Relaxed structures from a DFT study of Fe on W's site at the 1/2⟨111⟩ screw dislocation in W (Im-3m)

They can include metastable forms and reference structures, such as a clean host or a free molecule. Learned potentials proposed many of the starting structures, and made any amorphous part.

The defect in the dipole's cell (FeW692, net moment 2.1 μB), relaxed in PBEsol with the first 510 atoms held:
693
Lattice="27.0911 -24.573 1.3645 27.0911 24.573 -1.3645 0 0 8.1959" pbc="T T T"
W 27.739 21.22 -1.048
W 14.846 12.286 -0.56
W 38.057 12.286 -0.622
W 18.725 10.058 -0.394
W 18.725 14.513 -0.394
W 34.188 14.516 -0.444
W 18.73 5.598 -0.292
W 22.596 7.825 -0.271
W 30.321 7.82 -0.297
W 26.46 10.053 -0.285
W 22.595 12.285 -0.315
W 30.324 12.285 -0.341
W 26.46 14.517 -0.285
W 22.596 16.746 -0.27
W 30.321 16.75 -0.297
W 26.457 5.587 -0.202
W 26.457 18.983 -0.201
W 30.312 21.222 -0.164
W 18.73 1.13 -0.056
W 9.648 3.382 -0.082
W 22.593 3.359 -0.137
W 26.447 1.117 -0.048
W 26.448 23.455 -0.047
W 9.663 7.834 0.073
W 18.719 -3.354 0.215
W 14.889 -1.138 0.218
W 13.558 5.616 0.33
W 13.552 10.061 0.293
W 4.501 -1.111 0.377
W 50.966 -1.122 0.412
W 36.767 14.515 0.355
W 14.84 -5.6 0.491
W 8.349 1.134 0.536
W 17.436 7.83 0.506
W 17.432 12.285 0.46
W 32.9 12.285 0.502
W 32.897 16.749 0.546
W 38.052 -10.062 0.614
W 4.494 3.365 0.618
W 21.306 10.056 0.584
W 29.036 10.053 0.603
W 25.172 12.285 0.616
W 21.306 14.514 0.584
W 29.035 14.518 0.603
W 13.577 1.143 0.677
W 17.444 3.369 0.681
W 21.307 5.595 0.679
W 29.031 5.586 0.688
W 25.172 7.822 0.658
W 25.172 16.748 0.659
W 21.307 18.976 0.68
W 29.031 18.985 0.689
W 10.966 -7.831 0.756
W 10.956 -3.378 0.835
W 25.167 3.355 0.781
W 25.166 21.217 0.783
W 21.302 1.125 0.865
W 8.365 5.604 0.854
W 7.092 -5.594 1.009
W 29.011 -3.359 1.044
W 17.446 -1.116 1.026
W 25.157 -1.118 0.955
W 25.147 -18.984 1.107
W 25.147 -5.588 1.108
W 21.292 -3.351 1.072
W 12.257 3.415 1.137
W 12.257 7.837 1.137
W 32.874 -18.973 1.198
W 21.283 -16.751 1.203
W 29.008 -16.746 1.177
W 25.144 -14.517 1.191
W 21.28 -12.286 1.248
W 29.009 -12.286 1.222
W 25.144 -10.054 1.192
W 21.283 -7.821 1.204
W 29.009 -7.825 1.177
W 49.684 -3.36 1.23
W 7.067 -1.116 1.246
W 32.879 -14.514 1.3
W 32.879 -10.059 1.301
W 17.422 -5.593 1.263
W 16.141 10.059 1.327
W 35.477 12.286 1.317
W 16.141 14.512 1.328
W 17.416 -10.056 1.35
W 13.556 -3.378 1.437
W 3.211 1.126 1.408
W 16.149 5.603 1.419
W 35.476 16.746 1.351
W 13.547 -12.287 1.528
W 36.758 -12.287 1.467
W 13.547 -7.831 1.515
W 20.017 7.828 1.501
W 23.884 10.054 1.53
W 31.611 10.053 1.461
W 20.015 12.285 1.454
W 27.748 12.285 1.518
W 23.884 14.516 1.531
W 31.611 14.518 1.461
W 20.017 16.743 1.502
W 10.935 1.141 1.594
W 7.069 3.37 1.591
W 23.882 5.591 1.617
W 27.747 7.82 1.56
W 27.747 16.75 1.561
W 23.882 18.98 1.618
W 31.605 18.983 1.552
W 40.643 -10.062 1.658
W 16.163 1.133 1.737
W 20.019 3.365 1.655
W 27.739 3.351 1.683
W 27.739 21.22 1.684
W 9.673 -5.6 1.781
W 23.876 1.121 1.778
W 27.728 -23.452 1.859
W 20.012 -1.111 1.896
W 27.729 -1.121 1.861
W 10.956 5.617 1.943
W 23.865 -21.221 1.955
W 27.721 -18.98 2.021
W 27.722 -5.591 2.021
W 23.865 -3.352 1.955
W 23.857 -16.751 2.078
W 31.587 -16.744 2.137
W 27.72 -14.516 2.108
W 23.856 -12.286 2.12
W 27.72 -10.055 2.108
W 23.857 -7.821 2.079
W 31.587 -7.828 2.138
W 19.999 -5.588 2.088
W 5.793 -3.355 2.058
W 16.145 -3.365 2.138
W 9.624 -1.138 2.056
W 38.057 12.286 2.11
W 19.993 -14.518 2.177
W 31.589 -12.286 2.185
W 19.993 -10.054 2.177
W 1.929 -1.114 2.218
W 14.85 7.834 2.201
W 14.846 12.286 2.172
W 35.463 -14.513 2.311
W 16.127 -12.286 2.321
W 35.463 -10.06 2.311
W 16.128 -7.826 2.288
W 5.783 1.13 2.329
W 52.247 1.117 2.321
W 18.725 10.058 2.338
W 18.725 14.513 2.338
W 34.188 14.516 2.288
W 14.865 3.382 2.354
W 18.73 5.598 2.44
W 30.321 7.82 2.435
W 26.46 10.053 2.447
W 22.595 12.285 2.417
W 30.324 12.285 2.391
W 26.46 14.517 2.447
W 30.321 16.75 2.435
W 39.348 -12.287 2.501
W 12.256 -10.059 2.502
W 12.257 -5.603 2.502
W 12.258 -1.144 2.499
W 26.457 5.587 2.53
W 22.596 7.825 2.461
W 22.596 16.746 2.462
W 26.457 18.983 2.531
W 9.648 3.382 2.65
W 22.593 3.359 2.595
W 30.312 21.222 2.568
W 18.73 1.13 2.676
W 26.447 1.117 2.684
W 26.448 23.455 2.685
W 22.584 -1.114 2.787
W 9.663 7.834 2.805
W 26.437 -21.217 2.856
W 8.368 -3.366 2.867
W 18.719 -3.354 2.947
W 26.438 -3.355 2.857
W 22.573 -18.986 2.95
W 30.297 -18.976 2.959
W 26.432 -16.749 2.979
W 22.568 -14.518 3.035
W 26.432 -12.285 3.023
W 22.568 -10.053 3.035
W 26.432 -7.823 2.98
W 22.573 -5.587 2.95
W 30.297 -5.596 2.959
W 14.889 -1.138 2.95
W 13.552 10.061 3.025
W 34.168 -16.743 3.132
W 30.298 -14.515 3.054
W 18.704 -12.286 3.137
W 30.298 -10.057 3.055
W 18.707 -7.823 3.093
W 4.501 -1.111 3.109
W 50.966 -1.122 3.144
W 13.558 5.616 3.062
W 36.767 14.515 3.087
W 34.172 -12.286 3.178
W 14.84 -5.6 3.223
W 17.436 7.83 3.238
W 17.432 12.285 3.192
W 32.9 12.285 3.234
W 38.052 -14.512 3.345
W 14.837 -10.058 3.283
W 38.052 -10.062 3.346
W 8.349 1.134 3.268
W 21.306 10.056 3.316
W 29.036 10.053 3.335
W 25.172 12.285 3.348
W 21.306 14.514 3.316
W 29.035 14.518 3.335
W 32.897 16.749 3.278
W 13.577 1.143 3.409
W 4.494 3.365 3.35
W 17.444 3.369 3.413
W 21.307 5.595 3.411
W 29.031 5.586 3.42
W 25.172 7.822 3.39
W 25.172 16.748 3.391
W 21.307 18.976 3.412
W 29.031 18.985 3.421
W 10.966 -7.831 3.488
W 25.167 3.355 3.513
W 25.166 21.217 3.515
W 10.956 -3.378 3.567
W 21.302 1.125 3.597
W 8.365 5.604 3.586
W 7.092 -5.594 3.741
W 25.157 -1.118 3.687
W 29.011 -21.213 3.774
W 25.147 -18.984 3.839
W 25.147 -5.588 3.84
W 21.292 -3.351 3.804
W 29.011 -3.359 3.776
W 17.446 -1.116 3.758
W 32.874 -18.973 3.93
W 21.283 -16.751 3.935
W 29.008 -16.746 3.909
W 25.144 -14.517 3.923
W 25.144 -10.054 3.924
W 21.283 -7.821 3.936
W 29.009 -7.825 3.909
W 12.257 3.415 3.869
W 12.257 7.837 3.869
W 32.879 -14.514 4.032
W 21.28 -12.286 3.98
W 29.009 -12.286 3.954
W 32.879 -10.059 4.033
W 17.422 -5.593 3.995
W 49.684 -3.36 3.962
W 7.067 -1.116 3.978
W 35.477 12.286 4.049
W 17.416 -10.056 4.082
W 3.211 1.126 4.14
W 16.141 10.059 4.059
W 16.141 14.512 4.06
W 35.476 16.746 4.083
W 36.758 -12.287 4.199
W 13.547 -7.831 4.247
W 13.556 -3.378 4.169
W 16.149 5.603 4.151
W 20.017 7.828 4.233
W 31.611 10.053 4.193
W 20.015 12.285 4.186
W 31.611 14.518 4.193
W 20.017 16.743 4.234
W 13.547 -12.287 4.26
W 10.935 1.141 4.326
W 7.069 3.37 4.323
W 23.882 5.591 4.349
W 27.747 7.82 4.292
W 23.884 10.054 4.262
W 27.748 12.285 4.25
W 23.884 14.516 4.263
W 27.747 16.75 4.293
W 31.605 18.983 4.283
W 40.643 -10.062 4.39
W 20.019 3.365 4.387
W 27.739 3.351 4.415
W 23.882 18.98 4.35
W 27.739 21.22 4.416
W 9.673 -5.6 4.513
W 16.163 1.133 4.469
W 23.876 1.121 4.51
W 27.728 -23.452 4.591
W 20.012 -1.111 4.628
W 27.729 -1.121 4.593
W 23.865 -21.221 4.687
W 23.865 -3.352 4.687
W 10.956 5.617 4.675
W 27.721 -18.98 4.753
W 23.857 -16.751 4.81
W 27.72 -14.516 4.84
W 27.72 -10.055 4.84
W 23.857 -7.821 4.811
W 19.999 -5.588 4.82
W 27.722 -5.591 4.753
W 5.793 -3.355 4.79
W 9.624 -1.138 4.788
W 38.057 12.286 4.842
W 31.587 -16.744 4.869
W 19.993 -14.518 4.909
W 23.856 -12.286 4.852
W 31.589 -12.286 4.917
W 19.993 -10.054 4.909
W 31.587 -7.828 4.87
W 16.145 -3.365 4.87
W 14.85 7.834 4.933
W 14.846 12.286 4.904
W 35.463 -14.513 5.043
W 35.463 -10.06 5.043
W 16.128 -7.827 5.02
W 1.929 -1.114 4.95
W 34.188 14.516 5.02
W 16.127 -12.286 5.053
W 5.783 1.13 5.061
W 52.247 1.117 5.053
W 14.865 3.382 5.086
W 18.725 10.058 5.07
W 22.595 12.285 5.149
W 30.324 12.285 5.123
W 18.725 14.513 5.07
W 39.348 -12.287 5.233
W 12.256 -10.059 5.234
W 12.257 -5.603 5.234
W 12.258 -1.144 5.231
W 18.73 5.598 5.172
W 22.596 7.825 5.193
W 30.321 7.82 5.167
W 26.46 10.053 5.179
W 26.46 14.517 5.179
W 22.596 16.746 5.194
W 30.321 16.75 5.167
W 22.593 3.359 5.327
W 26.457 5.587 5.262
W 26.457 18.983 5.263
W 30.312 21.222 5.3
W 18.73 1.13 5.408
W 26.447 1.117 5.416
W 9.648 3.382 5.382
W 26.448 23.455 5.417
W 22.584 -1.114 5.519
W 9.663 7.834 5.537
W 26.437 -21.217 5.588
W 8.368 -3.366 5.599
W 26.438 -3.355 5.589
W 22.573 -18.986 5.682
W 30.297 -18.976 5.691
W 26.432 -16.749 5.711
W 26.432 -7.823 5.712
W 22.573 -5.587 5.682
W 30.297 -5.596 5.691
W 18.719 -3.354 5.679
W 14.889 -1.138 5.682
W 22.568 -14.518 5.767
W 30.298 -14.515 5.786
W 26.432 -12.285 5.755
W 22.568 -10.053 5.767
W 30.298 -10.057 5.786
W 18.707 -7.823 5.825
W 4.501 -1.111 5.841
W 13.558 5.616 5.794
W 13.552 10.061 5.757
W 36.767 14.515 5.819
W 34.168 -16.743 5.864
W 18.704 -12.286 5.869
W 34.172 -12.286 5.91
W 50.966 -1.122 5.876
W 17.432 12.285 5.924
W 14.837 -10.058 6.015
W 14.84 -5.6 5.955
W 8.349 1.134 6
W 17.436 7.83 5.97
W 21.306 10.056 6.048
W 32.9 12.285 5.966
W 21.306 14.514 6.048
W 32.897 16.749 6.01
W 38.052 -14.512 6.077
W 38.052 -10.062 6.078
W 13.577 1.143 6.141
W 4.494 3.365 6.082
W 17.444 3.369 6.145
W 21.307 5.595 6.143
W 25.172 7.822 6.122
W 29.036 10.053 6.067
W 25.172 12.285 6.08
W 29.035 14.518 6.067
W 25.172 16.748 6.123
W 21.307 18.976 6.144
W 10.966 -7.831 6.22
W 25.167 3.355 6.245
W 29.031 5.586 6.152
W 29.031 18.985 6.153
W 25.166 21.217 6.247
W 10.956 -3.378 6.299
W 21.302 1.125 6.329
W 8.365 5.604 6.318
W 25.157 -1.118 6.419
W 29.011 -21.213 6.506
W 7.092 -5.594 6.473
W 21.292 -3.351 6.536
W 29.011 -3.359 6.508
W 17.446 -1.116 6.49
W 25.147 -18.984 6.571
W 29.008 -16.746 6.641
W 29.009 -7.825 6.641
W 25.147 -5.588 6.572
W 12.257 3.415 6.601
W 12.257 7.837 6.601
W 32.874 -18.973 6.662
W 21.283 -16.751 6.667
W 25.144 -14.517 6.655
W 21.28 -12.286 6.712
W 29.009 -12.286 6.686
W 25.144 -10.054 6.655
W 21.283 -7.821 6.668
W 17.422 -5.593 6.727
W 49.684 -3.36 6.693
W 7.067 -1.116 6.71
W 32.879 -14.514 6.764
W 17.416 -10.056 6.814
W 32.879 -10.059 6.765
W 16.141 10.059 6.791
W 35.477 12.286 6.781
W 16.141 14.512 6.792
W 35.476 16.746 6.815
W 36.758 -12.287 6.931
W 13.556 -3.378 6.901
W 3.211 1.126 6.872
W 16.149 5.603 6.883
W 31.611 10.053 6.925
W 20.015 12.285 6.918
W 31.611 14.518 6.926
W 13.547 -12.287 6.992
W 13.547 -7.831 6.979
W 20.017 7.828 6.965
W 27.747 7.82 7.024
W 23.884 10.054 6.994
W 27.748 12.285 6.982
W 23.884 14.516 6.995
W 20.017 16.743 6.966
W 27.747 16.75 7.025
W 31.605 18.983 7.016
W 40.643 -10.062 7.122
W 10.935 1.141 7.058
W 7.069 3.37 7.055
W 20.019 3.365 7.119
W 27.739 3.351 7.147
W 23.882 5.591 7.081
W 23.882 18.98 7.082
W 9.673 -5.6 7.245
W 16.163 1.133 7.201
W 23.876 1.121 7.242
W 27.728 -23.452 7.323
W 27.729 -1.121 7.325
W 23.865 -21.221 7.419
W 23.865 -3.352 7.419
W 20.012 -1.111 7.36
W 10.956 5.617 7.407
W 27.721 -18.98 7.485
W 23.857 -16.751 7.542
W 23.857 -7.821 7.543
W 27.722 -5.591 7.485
W 5.793 -3.355 7.522
W 9.624 -1.138 7.52
W 31.587 -16.744 7.601
W 19.993 -14.518 7.641
W 27.72 -14.516 7.572
W 23.856 -12.286 7.584
W 31.589 -12.286 7.649
W 19.993 -10.054 7.641
W 27.72 -10.055 7.572
W 31.587 -7.828 7.602
W 19.999 -5.588 7.552
W 16.145 -3.365 7.602
W 1.929 -1.114 7.682
W 14.85 7.834 7.665
W 35.463 -14.513 7.775
W 16.127 -12.286 7.785
W 35.463 -10.06 7.775
W 16.128 -7.827 7.752
W 5.783 1.13 7.793
W 52.247 1.117 7.785
W 14.865 3.382 7.819
W 39.348 -12.287 7.966
W 12.256 -10.059 7.966
W 12.257 -5.603 7.966
W 12.258 -1.144 7.963
W 26.437 -21.217 8.32
W 8.368 -3.366 8.331
W 26.438 -3.355 8.321
W 22.584 -1.114 8.251
W 22.573 -18.986 8.414
W 30.297 -18.976 8.423
W 26.432 -16.749 8.443
W 26.432 -7.823 8.444
W 22.573 -5.587 8.414
W 30.297 -5.596 8.423
W 22.568 -14.518 8.499
W 30.298 -14.515 8.518
W 26.432 -12.285 8.487
W 22.568 -10.053 8.499
W 30.298 -10.057 8.519
W 34.168 -16.743 8.596
W 18.704 -12.286 8.601
W 34.172 -12.286 8.642
W 18.707 -7.823 8.557
W 14.837 -10.058 8.748
W 38.052 -14.512 8.809
W 29.011 -21.213 9.238
W 34.189 10.054 -0.442
W 30.314 3.35 -0.161
W 44.51 5.588 -0.11
W 40.645 3.344 0.053
W 40.637 7.821 0.149
W 34.166 -3.365 0.234
W 38.063 -1.083 0.248
W 47.108 -3.365 0.286
W 43.249 -1.126 0.356
W 36.769 5.585 0.426
W 36.769 10.054 0.357
W 47.102 1.11 0.523
W 32.899 7.82 0.549
W 38.048 -5.607 0.58
W 36.759 1.136 0.744
W 32.888 3.35 0.703
W 43.234 3.356 0.75
W 47.089 5.587 0.719
W 41.939 -7.831 0.834
W 29.021 1.113 0.855
W 43.217 7.822 0.918
W 41.947 -3.364 0.985
W 32.879 -1.13 0.972
W 45.819 -5.599 1.071
Fe 39.34 1.173 1.149
W 39.348 5.59 1.137
W 39.348 10.054 1.137
W 32.877 -5.597 1.202
W 17.415 -14.519 1.349
W 36.749 -3.363 1.288
W 45.816 -1.13 1.3
W 36.756 -7.831 1.439
W 49.674 1.113 1.419
W 35.479 7.822 1.356
W 41.933 1.136 1.524
W 35.461 3.357 1.522
W 45.807 3.35 1.571
W 31.607 5.586 1.556
W 40.647 -5.608 1.694
W 31.593 1.11 1.75
W 41.926 5.585 1.848
W 44.525 -7.83 1.869
W 35.447 -1.125 1.915
W 41.927 10.054 1.917
W 31.587 -3.364 1.987
W 44.53 -3.366 2.039
W 40.633 -1.083 2.023
W 38.059 7.822 2.126
W 35.459 -5.598 2.223
W 48.392 -1.127 2.227
W 38.049 3.345 2.22
W 34.19 10.053 2.29
W 44.524 1.113 2.372
W 48.381 3.35 2.435
W 34.185 5.588 2.384
W 39.348 -7.834 2.502
W 39.352 -3.398 2.504
W 34.157 1.114 2.631
W 30.313 3.35 2.571
W 44.51 5.59 2.621
W 43.235 -5.598 2.781
W 30.304 -1.126 2.778
W 40.636 3.349 2.772
W 40.636 7.822 2.881
W 34.164 -3.367 2.963
W 47.108 -3.365 3.017
W 38.025 -1.131 2.98
W 18.705 -16.752 3.09
W 34.17 -7.829 3.135
W 43.237 -1.128 3.077
W 36.768 10.055 3.089
W 36.765 5.593 3.158
W 38.048 -5.608 3.309
W 47.099 1.109 3.253
W 32.899 7.821 3.281
W 32.885 3.351 3.436
W 36.697 1.129 3.472
W 43.233 3.358 3.481
W 47.089 5.588 3.45
W 41.94 -7.832 3.565
W 29.021 1.113 3.587
W 41.948 -3.371 3.708
W 32.876 -1.131 3.704
W 43.216 7.821 3.65
W 45.819 -5.599 3.803
W 39.341 1.138 3.822
W 32.876 -5.598 3.934
W 39.345 5.586 3.867
W 39.348 10.055 3.869
W 36.741 -3.377 4.023
W 45.818 -1.132 4.03
W 17.415 -14.518 4.081
W 35.48 7.82 4.087
W 36.756 -7.831 4.171
W 49.674 1.113 4.15
W 41.973 1.127 4.266
W 35.457 3.36 4.255
W 45.808 3.352 4.302
W 31.607 5.587 4.288
W 40.648 -5.613 4.427
W 31.593 1.11 4.483
W 44.525 -7.829 4.602
W 41.925 5.585 4.578
W 41.927 10.054 4.65
W 31.587 -3.365 4.719
W 35.439 -1.137 4.655
W 44.53 -3.368 4.77
W 40.667 -1.134 4.767
W 38.059 7.822 4.859
W 35.459 -5.6 4.957
W 48.391 -1.127 4.959
W 38.048 3.358 4.953
W 34.19 10.053 5.022
W 44.536 1.111 5.1
W 34.185 5.59 5.118
W 39.347 -7.835 5.234
W 39.348 -3.408 5.234
W 48.382 3.35 5.166
W 30.314 3.35 5.304
W 34.16 1.111 5.368
W 44.511 5.591 5.352
W 43.236 -5.601 5.513
W 30.304 -1.126 5.511
W 40.648 3.358 5.518
W 40.637 7.822 5.611
W 34.166 -3.367 5.7
W 47.108 -3.366 5.75
W 38.031 -1.135 5.698
W 18.705 -16.751 5.822
W 43.258 -1.139 5.812
W 36.769 10.054 5.821
W 34.17 -7.828 5.867
W 36.77 5.585 5.892
W 38.047 -5.612 6.042
W 47.102 1.11 5.986
W 32.899 7.821 6.013
W 36.725 1.128 6.199
W 32.888 3.351 6.168
W 43.239 3.361 6.213
W 47.089 5.588 6.183
W 41.94 -7.832 6.298
W 29.022 1.113 6.319
W 41.954 -3.377 6.446
W 32.877 -1.131 6.438
W 43.216 7.821 6.383
W 45.819 -5.599 6.535
W 39.35 5.586 6.603
W 39.348 10.055 6.602
W 32.877 -5.597 6.666
W 39.351 1.136 6.664
W 17.415 -14.519 6.813
W 36.747 -3.371 6.76
W 45.82 -1.131 6.764
W 35.48 7.821 6.82
W 36.755 -7.832 6.904
W 49.674 1.113 6.883
W 42.001 1.128 6.992
W 35.462 3.358 6.987
W 45.811 3.352 7.034
W 31.607 5.587 7.02
W 40.647 -5.609 7.16
W 31.596 1.11 7.216
W 44.525 -7.83 7.333
W 41.931 5.593 7.312
W 35.458 -1.128 7.39
W 41.928 10.055 7.381
W 31.588 -3.365 7.452
W 44.531 -3.368 7.506
W 40.673 -1.132 7.485
W 38.059 7.822 7.59
W 35.46 -5.597 7.689
W 48.392 -1.127 7.692
W 38.059 3.349 7.699
W 44.539 1.114 7.837
W 34.186 5.589 7.849
W 48.382 3.35 7.899
W 39.347 -7.834 7.966
W 39.344 -3.397 7.965
W 34.171 1.113 8.097
W 43.236 -5.599 8.246
W 30.303 -1.126 8.242
W 18.705 -16.751 8.554
W 34.17 -7.829 8.599
